Relaxed structures: Pm-3m KZnF3(100) on P42/nmc ZrO2(001)

4 cells of KZnF3(100) on 5 of ZrO2(001), with [001] along [120]; the film is strained by −0.4% and −0.4% in the plane and +0.5% along its normal. The learned potential PET-MAD placed the film on the substrate, for up to three pairs of terminations. DFT then relaxed up to 6 Å on each side of the interface, with the rest of the substrate held and the rest of the film rigid, and the same atoms of each slab alone.

The interface (60 F, 20 K, 70 O, 20 Zn and 35 Zr atoms), relaxed in r2SCAN+rVV10:
205
Lattice="3.5958 7.1917 0 -7.1917 3.5958 0 0 0 51.2" pbc="T T F"
O -5.412 3.603 6.815
O -1.817 3.603 6.815
O 1.779 3.603 6.815
O -1.817 7.199 6.815
O 1.779 7.199 6.815
Zr -1.815 1.804 7.763
Zr -5.41 5.4 7.763
Zr -1.815 5.4 7.763
Zr 1.781 5.4 7.763
Zr -1.815 8.995 7.763
O -3.612 1.808 8.7
O -0.016 1.808 8.7
O -3.612 5.404 8.7
O -0.016 5.404 8.7
O -3.612 9 8.7
O -5.41 3.605 9.432
O -1.815 3.605 9.432
O 1.781 3.605 9.432
O -1.815 7.201 9.432
O 1.781 7.201 9.432
Zr -3.615 3.597 10.402
Zr -0.019 3.597 10.402
Zr -3.615 7.193 10.402
Zr -0.019 7.193 10.402
Zr 3.577 7.193 10.402
O -0.006 1.799 11.408
O -3.602 5.395 11.408
O -0.006 5.395 11.408
O -3.602 8.991 11.408
O -0.006 8.991 11.408
O -5.395 3.596 12.012
O -1.799 3.596 12.012
O 1.796 3.596 12.012
O -1.8 7.192 12.012
O 1.796 7.192 12.012
Zr -1.798 1.798 13.022
Zr -5.394 5.394 13.022
Zr -1.798 5.394 13.022
Zr 1.798 5.394 13.022
Zr -1.798 8.99 13.022
O -3.596 1.798 14.063
O 0 1.798 14.063
O -3.596 5.394 14.063
O 0 5.394 14.063
O -3.596 8.99 14.063
O -5.394 3.596 14.581
O -1.798 3.596 14.581
O 1.798 3.596 14.581
O -1.798 7.192 14.581
O 1.798 7.192 14.581
Zr 0 0 15.622
Zr -3.596 3.596 15.622
Zr 0 3.596 15.622
Zr -3.596 7.192 15.622
Zr 0 7.192 15.622
O -3.596 1.798 16.663
O 0 1.798 16.663
O -3.596 5.394 16.663
O 0 5.394 16.663
O -3.596 8.99 16.663
O -5.394 3.596 17.182
O -1.798 3.596 17.182
O 1.798 3.596 17.182
O -1.798 7.192 17.182
O 1.798 7.192 17.182
Zr -1.798 1.798 18.223
Zr -5.394 5.394 18.223
Zr -1.798 5.394 18.223
Zr 1.798 5.394 18.223
Zr -1.798 8.99 18.223
O 0.004 1.804 19.241
O -3.599 8.981 19.238
O -3.599 5.387 19.271
O -0.003 5.41 19.251
O 0.002 8.97 19.253
O -5.389 3.59 19.837
O -1.807 3.601 19.839
O 1.783 3.595 19.823
O -1.809 7.183 19.773
O 1.807 7.188 19.781
Zr -3.598 7.187 20.811
Zr 0.002 7.186 20.785
Zr 3.587 7.189 20.827
Zr -3.593 3.636 20.878
Zr -0.008 3.554 20.858
O -0.125 1.773 21.806
O -0.019 5.378 21.84
O -3.559 8.976 21.809
O -0.029 8.993 21.84
O -3.653 5.426 21.891
O 1.72 7.142 22.403
O -1.778 7.192 22.355
O -5.421 3.65 22.523
O -1.861 3.61 22.529
O 1.786 3.587 22.502
Zr -1.893 1.733 23.411
Zr -1.653 5.453 23.422
Zr -1.837 8.966 23.36
Zr 1.732 5.376 23.486
Zr -5.277 5.409 23.558
O -0.113 2.028 24.326
O -3.608 9.244 24.343
O -3.689 2.031 24.465
O 0.004 5.139 24.466
O -3.376 5.242 24.475
F -1.723 7.291 24.949
F 1.618 7.269 24.979
F -5.213 7.054 25.191
F -5.442 4.157 25.305
Zn 3.478 6.99 25.749
Zn 0.212 3.062 25.985
Zn -3.183 4.653 26.228
Zn -0.893 8.684 26.216
F -1.329 4.027 26.571
F -2.666 9.322 26.835
F -0.271 1.333 26.869
F -3.738 3.06 27.097
F 0.871 3.245 28.117
F -3.105 5.338 28.076
F -0.823 8.01 28.093
K -0.152 5.646 28.253
F 2.293 6.569 28.302
K -3.881 7.724 28.283
K -5.656 4.083 28.443
K -1.967 2.033 28.484
F -3.808 3.093 30.148
F -1.145 3.982 30.13
Zn 0.693 3.102 30.189
Zn -2.926 4.914 30.171
Zn 2.482 6.654 30.228
Zn -1.083 8.438 30.174
F -2.852 9.362 30.185
F -0.186 1.299 30.274
F 1.573 4.86 30.346
F -4.711 5.784 30.285
F -2.003 6.67 30.254
F 0.691 7.592 30.377
K -2.006 2.182 32.231
F 0.691 3.081 32.231
K -5.602 3.98 32.231
F -2.905 4.879 32.231
K -0.208 5.778 32.231
F 2.489 6.677 32.231
K -3.804 7.576 32.231
F -1.107 8.475 32.231
F -0.208 1.283 34.258
F -3.804 3.081 34.258
Zn 0.691 3.081 34.258
F -1.107 3.98 34.258
Zn -2.905 4.879 34.258
F 1.59 4.879 34.258
F -4.703 5.778 34.258
F -2.006 6.677 34.258
Zn 2.489 6.677 34.258
F 0.691 7.576 34.258
Zn -1.107 8.475 34.258
F -2.905 9.374 34.258
K -2.006 2.182 36.285
F 0.691 3.081 36.285
K -5.602 3.98 36.285
F -2.905 4.879 36.285
K -0.208 5.778 36.285
F 2.489 6.677 36.285
K -3.804 7.576 36.285
F -1.107 8.475 36.285
F -0.208 1.283 38.313
F -3.804 3.081 38.313
Zn 0.691 3.081 38.313
F -1.107 3.98 38.313
Zn -2.905 4.879 38.313
F 1.59 4.879 38.313
F -4.703 5.778 38.313
F -2.006 6.677 38.313
Zn 2.489 6.677 38.313
F 0.691 7.576 38.313
Zn -1.107 8.475 38.313
F -2.905 9.374 38.313
K -2.009 2.181 40.3
F 0.689 3.082 40.334
K -5.605 3.979 40.3
F -2.907 4.88 40.334
K -0.211 5.776 40.3
F 2.487 6.678 40.334
K -3.807 7.574 40.3
F -1.109 8.476 40.334
F -0.211 1.286 42.326
F -3.806 3.084 42.326
F -1.111 3.982 42.327
F 1.587 4.882 42.326
F -4.707 5.779 42.327
F -2.009 6.68 42.326
F 0.687 7.577 42.327
F -2.909 9.375 42.327
Zn 0.687 3.083 42.369
Zn -2.909 4.881 42.369
Zn 2.485 6.679 42.369
Zn -1.111 8.477 42.369
K -2.01 2.186 44.206
K -5.606 3.983 44.206
K -0.212 5.781 44.206
K -3.808 7.579 44.206
F 0.685 3.084 44.367
F -2.911 4.882 44.367
F 2.483 6.68 44.367
F -1.113 8.478 44.367

The strained slab of Pm-3m KZnF3(100) alone (60 F, 20 K and 20 Zn atoms), relaxed in r2SCAN+rVV10:
100
Lattice="3.5958 7.1917 0 -7.1917 3.5958 0 0 0 32" pbc="T T F"
F -0.206 1.282 6.882
F -3.802 3.08 6.882
F -1.105 3.979 6.881
F 1.592 4.878 6.882
F -4.7 5.777 6.883
F -2.004 6.675 6.882
F 0.694 7.575 6.882
F -2.902 9.372 6.882
Zn 0.693 3.08 6.964
Zn -2.902 4.877 6.964
Zn 2.491 6.676 6.964
Zn -1.104 8.473 6.964
K -2.003 2.18 8.885
F 0.693 3.079 8.946
K -5.598 3.978 8.886
F -2.901 4.876 8.946
K -0.205 5.777 8.886
F 2.492 6.675 8.946
K -3.801 7.574 8.882
F -1.104 8.473 8.946
F -0.209 1.282 10.954
F -3.795 3.075 10.954
Zn 0.695 3.077 10.969
F -1.1 3.981 10.954
Zn -2.901 4.875 10.969
F 1.599 4.873 10.954
F -4.702 5.769 10.953
F -2.007 6.676 10.954
Zn 2.493 6.673 10.969
F 0.692 7.567 10.953
Zn -1.103 8.471 10.969
F -2.898 9.375 10.954
K -2.001 2.177 12.98
F 0.696 3.076 12.98
K -5.596 3.975 12.98
F -2.9 4.874 12.98
K -0.203 5.773 12.98
F 2.494 6.672 12.98
K -3.798 7.571 12.98
F -1.102 8.47 12.98
F -0.203 1.278 15.007
F -3.799 3.076 15.007
Zn 0.696 3.076 15.007
F -1.102 3.975 15.007
Zn -2.9 4.874 15.007
F 1.595 4.874 15.007
F -4.697 5.773 15.007
F -2.001 6.672 15.007
Zn 2.494 6.672 15.007
F 0.696 7.571 15.007
Zn -1.102 8.47 15.007
F -2.9 9.369 15.007
K -2.001 2.177 17.034
F 0.696 3.076 17.034
K -5.596 3.975 17.034
F -2.9 4.874 17.034
K -0.203 5.773 17.034
F 2.494 6.672 17.034
K -3.798 7.571 17.034
F -1.102 8.47 17.034
F -0.203 1.278 19.061
F -3.799 3.076 19.061
Zn 0.696 3.076 19.061
F -1.102 3.975 19.061
Zn -2.9 4.874 19.061
F 1.595 4.874 19.061
F -4.697 5.773 19.061
F -2.001 6.672 19.061
Zn 2.494 6.672 19.061
F 0.696 7.571 19.061
Zn -1.102 8.47 19.061
F -2.9 9.369 19.061
K -2.003 2.176 21.048
K -5.599 3.973 21.048
K -0.205 5.771 21.048
K -3.801 7.569 21.048
F 0.695 3.077 21.082
F -2.901 4.875 21.082
F 2.493 6.673 21.082
F -1.103 8.47 21.082
F -0.205 1.281 23.075
F -3.801 3.079 23.075
Zn 0.693 3.078 23.117
F -1.105 3.976 23.076
Zn -2.903 4.876 23.117
F 1.593 4.877 23.075
F -4.701 5.774 23.076
F -2.003 6.675 23.075
Zn 2.491 6.674 23.117
F 0.693 7.572 23.076
Zn -1.105 8.472 23.117
F -2.903 9.37 23.076
K -2.004 2.18 24.954
K -5.6 3.978 24.954
K -0.206 5.776 24.954
K -3.802 7.574 24.954
F 0.691 3.079 25.116
F -2.905 4.877 25.116
F 2.489 6.675 25.116
F -1.107 8.473 25.116

The interface (60 F, 20 K, 70 O, 20 Zn and 35 Zr atoms), relaxed in r2SCAN+rVV10:
205
Lattice="3.5958 7.1917 0 -7.1917 3.5958 0 0 0 51.84" pbc="T T F"
O -5.412 3.603 6.763
O -1.817 3.603 6.763
O 1.779 3.603 6.763
O -1.817 7.199 6.763
O 1.779 7.199 6.763
Zr -1.815 1.804 7.71
Zr -5.41 5.4 7.71
Zr -1.815 5.4 7.71
Zr 1.781 5.4 7.71
Zr -1.815 8.995 7.71
O -3.612 1.808 8.648
O -0.016 1.808 8.648
O -3.612 5.404 8.648
O -0.016 5.404 8.648
O -3.612 9 8.648
O -5.41 3.605 9.38
O -1.815 3.605 9.38
O 1.781 3.605 9.38
O -1.815 7.201 9.38
O 1.781 7.201 9.38
Zr -3.615 3.597 10.35
Zr -0.019 3.597 10.35
Zr -3.615 7.193 10.35
Zr -0.019 7.193 10.35
Zr 3.577 7.193 10.35
O -0.006 1.799 11.355
O -3.602 5.395 11.355
O -0.006 5.395 11.355
O -3.602 8.991 11.355
O -0.006 8.991 11.355
O -5.395 3.596 11.96
O -1.799 3.596 11.96
O 1.796 3.596 11.96
O -1.8 7.192 11.96
O 1.796 7.192 11.96
Zr -1.798 1.798 12.97
Zr -5.394 5.394 12.97
Zr -1.798 5.394 12.97
Zr 1.798 5.394 12.97
Zr -1.798 8.99 12.97
O -3.596 1.798 14.011
O 0 1.798 14.011
O -3.596 5.394 14.011
O 0 5.394 14.011
O -3.596 8.99 14.011
O -5.394 3.596 14.529
O -1.798 3.596 14.529
O 1.798 3.596 14.529
O -1.798 7.192 14.529
O 1.798 7.192 14.529
Zr 0 0 15.57
Zr -3.596 3.596 15.57
Zr 0 3.596 15.57
Zr -3.596 7.192 15.57
Zr 0 7.192 15.57
O -3.596 1.798 16.611
O 0 1.798 16.611
O -3.596 5.394 16.611
O 0 5.394 16.611
O -3.596 8.99 16.611
O -5.394 3.596 17.13
O -1.798 3.596 17.13
O 1.798 3.596 17.13
O -1.798 7.192 17.13
O 1.798 7.192 17.13
Zr -1.798 1.798 18.171
Zr -5.394 5.394 18.171
Zr -1.798 5.394 18.171
Zr 1.798 5.394 18.171
Zr -1.798 8.99 18.171
O -3.596 1.807 19.188
O -0.002 1.802 19.182
O -3.595 5.394 19.181
O -0.001 5.389 19.188
O -3.597 8.991 19.186
O -5.4 3.597 19.781
O -1.805 3.599 19.793
O 1.79 3.601 19.782
O -1.801 7.2 19.787
O 1.788 7.193 19.788
Zr -3.6 3.59 20.79
Zr -0.001 3.617 20.788
Zr -3.599 7.225 20.788
Zr -0.003 7.203 20.793
Zr -3.597 10.781 20.787
O -0.046 1.801 21.759
O -3.656 5.408 21.757
O -0.073 5.412 21.769
O -3.653 9.003 21.758
O -0.044 8.988 21.77
O -5.447 3.573 22.481
O -1.869 3.598 22.518
O 1.724 3.639 22.483
O -1.898 7.226 22.51
O 1.753 7.184 22.522
Zr -1.8 1.793 23.449
Zr -5.446 5.403 23.36
Zr -1.92 5.418 23.424
Zr 1.685 5.403 23.478
Zr -1.827 9.003 23.474
O 0.014 1.893 24.364
O -3.715 5.329 24.37
O -0.149 5.487 24.368
O 0 8.917 24.373
O -3.669 9.013 24.368
F -1.163 0.991 26.802
F -4.752 2.894 26.797
F 0.994 4.586 26.807
F -2.647 6.499 26.813
K -0.095 7.328 26.933
K -1.906 3.748 26.993
K -5.484 5.542 27.003
K -3.686 9.138 27.077
Zn -1.035 1.048 28.799
F -2.819 1.977 28.835
F -0.111 2.84 28.799
Zn -4.618 2.864 28.798
F -3.678 4.648 28.81
Zn 0.834 4.623 28.802
F -0.968 5.509 28.829
Zn -2.753 6.442 28.805
F -6.413 3.779 28.886
F 1.688 6.436 28.91
F -4.564 7.307 28.902
F -1.877 8.246 28.909
F -1.012 1.074 30.839
F -4.588 2.873 30.84
F 0.797 4.617 30.841
F -2.768 6.416 30.841
K -1.894 3.744 30.871
K -5.49 5.542 30.876
K -0.094 7.343 30.873
K -3.69 9.141 30.886
Zn -0.994 1.049 32.861
F -2.792 1.948 32.861
Zn -4.59 2.847 32.861
F -0.095 2.847 32.861
F -6.388 3.746 32.861
F -3.691 4.645 32.861
Zn 0.804 4.645 32.861
F -0.994 5.544 32.861
Zn -2.792 6.443 32.861
F 1.703 6.443 32.861
F -4.59 7.342 32.861
F -1.893 8.241 32.861
F -0.994 1.049 34.889
F -4.59 2.847 34.889
K -1.893 3.746 34.889
F 0.804 4.645 34.889
K -5.489 5.544 34.889
F -2.792 6.443 34.889
K -0.095 7.342 34.889
K -3.691 9.14 34.889
Zn -0.994 1.049 36.916
F -2.792 1.948 36.916
Zn -4.59 2.847 36.916
F -0.095 2.847 36.916
F -6.388 3.746 36.916
F -3.691 4.645 36.916
Zn 0.804 4.645 36.916
F -0.994 5.544 36.916
Zn -2.792 6.443 36.916
F 1.703 6.443 36.916
F -4.59 7.342 36.916
F -1.893 8.241 36.916
F -0.994 1.049 38.943
F -4.59 2.847 38.943
K -1.893 3.746 38.943
F 0.804 4.645 38.943
K -5.489 5.544 38.943
F -2.792 6.443 38.943
K -0.095 7.342 38.943
K -3.691 9.14 38.943
Zn -0.997 1.051 40.958
F -2.795 1.949 40.963
Zn -4.592 2.849 40.958
F -0.098 2.849 40.962
F -6.391 3.747 40.963
F -3.694 4.647 40.962
Zn 0.801 4.647 40.958
F -0.997 5.545 40.963
Zn -2.794 6.445 40.958
F 1.7 6.445 40.962
F -4.593 7.343 40.963
F -1.896 8.243 40.962
F -0.998 1.051 42.978
F -4.593 2.849 42.978
K -1.898 3.749 43.043
F 0.8 4.647 42.978
K -5.494 5.547 43.043
F -2.795 6.445 42.978
K -0.1 7.345 43.043
K -3.696 9.143 43.043
Zn -1.001 1.054 44.968
F -2.798 1.955 45.037
Zn -4.597 2.852 44.968
F -0.103 2.85 45.037
F -6.394 3.752 45.037
F -3.699 4.648 45.037
Zn 0.797 4.65 44.968
F -1 5.551 45.037
Zn -2.799 6.448 44.968
F 1.695 6.446 45.037
F -4.596 7.348 45.037
F -1.901 8.244 45.037

The strained slab of Pm-3m KZnF3(100) alone (60 F, 20 K and 20 Zn atoms), relaxed in r2SCAN+rVV10:
100
Lattice="3.5958 7.1917 0 -7.1917 3.5958 0 0 0 32" pbc="T T F"
F -0.999 1.057 6.885
F -4.595 2.855 6.885
F 0.799 4.653 6.885
F -2.797 6.451 6.885
K -1.898 3.754 7.048
K -5.494 5.552 7.048
K -0.1 7.35 7.048
K -3.696 9.148 7.048
Zn -0.998 1.056 8.882
F -2.796 1.954 8.926
Zn -4.594 2.854 8.882
F -0.098 2.854 8.927
F -6.392 3.752 8.926
F -3.694 4.652 8.927
Zn 0.8 4.652 8.882
F -0.998 5.55 8.926
Zn -2.796 6.45 8.882
F 1.7 6.45 8.927
F -4.594 7.348 8.926
F -1.896 8.248 8.927
F -0.996 1.055 10.918
F -4.591 2.853 10.918
F 0.802 4.651 10.918
F -2.793 6.449 10.918
K -1.894 3.752 10.951
K -5.49 5.55 10.951
K -0.096 7.348 10.951
K -3.692 9.146 10.951
Zn -0.994 1.054 12.939
F -2.792 1.953 12.939
Zn -4.59 2.852 12.939
F -0.095 2.852 12.939
F -6.388 3.751 12.939
F -3.691 4.65 12.939
Zn 0.804 4.65 12.939
F -0.994 5.549 12.939
Zn -2.792 6.448 12.939
F 1.703 6.448 12.939
F -4.59 7.347 12.939
F -1.893 8.246 12.939
F -0.994 1.054 14.967
F -4.59 2.852 14.967
K -1.893 3.751 14.967
F 0.804 4.65 14.967
K -5.489 5.549 14.967
F -2.792 6.448 14.967
K -0.095 7.347 14.967
K -3.691 9.145 14.967
Zn -0.994 1.054 16.994
F -2.792 1.953 16.994
Zn -4.59 2.852 16.994
F -0.095 2.852 16.994
F -6.388 3.751 16.994
F -3.691 4.65 16.994
Zn 0.804 4.65 16.994
F -0.994 5.549 16.994
Zn -2.792 6.448 16.994
F 1.703 6.448 16.994
F -4.59 7.347 16.994
F -1.893 8.246 16.994
F -0.994 1.054 19.021
F -4.59 2.852 19.021
K -1.893 3.751 19.021
F 0.804 4.65 19.021
K -5.489 5.549 19.021
F -2.792 6.448 19.021
K -0.095 7.347 19.021
K -3.691 9.145 19.021
Zn -0.997 1.056 21.036
F -2.795 1.955 21.041
Zn -4.592 2.854 21.036
F -0.098 2.854 21.04
F -6.391 3.752 21.041
F -3.693 4.652 21.04
Zn 0.802 4.652 21.036
F -0.997 5.551 21.041
Zn -2.794 6.45 21.036
F 1.7 6.45 21.04
F -4.593 7.348 21.041
F -1.896 8.248 21.04
F -0.998 1.056 23.056
F -4.593 2.854 23.056
K -1.898 3.754 23.122
F 0.8 4.652 23.056
K -5.494 5.552 23.122
F -2.795 6.45 23.056
K -0.1 7.35 23.122
K -3.696 9.148 23.122
Zn -1.001 1.059 25.047
Zn -4.597 2.857 25.047
Zn 0.797 4.655 25.047
Zn -2.799 6.453 25.047
F -2.798 1.96 25.115
F -0.103 2.856 25.115
F -6.394 3.758 25.115
F -3.698 4.654 25.115
F -1 5.556 25.115
F 1.695 6.452 25.115
F -4.596 7.354 25.115
F -1.901 8.249 25.115
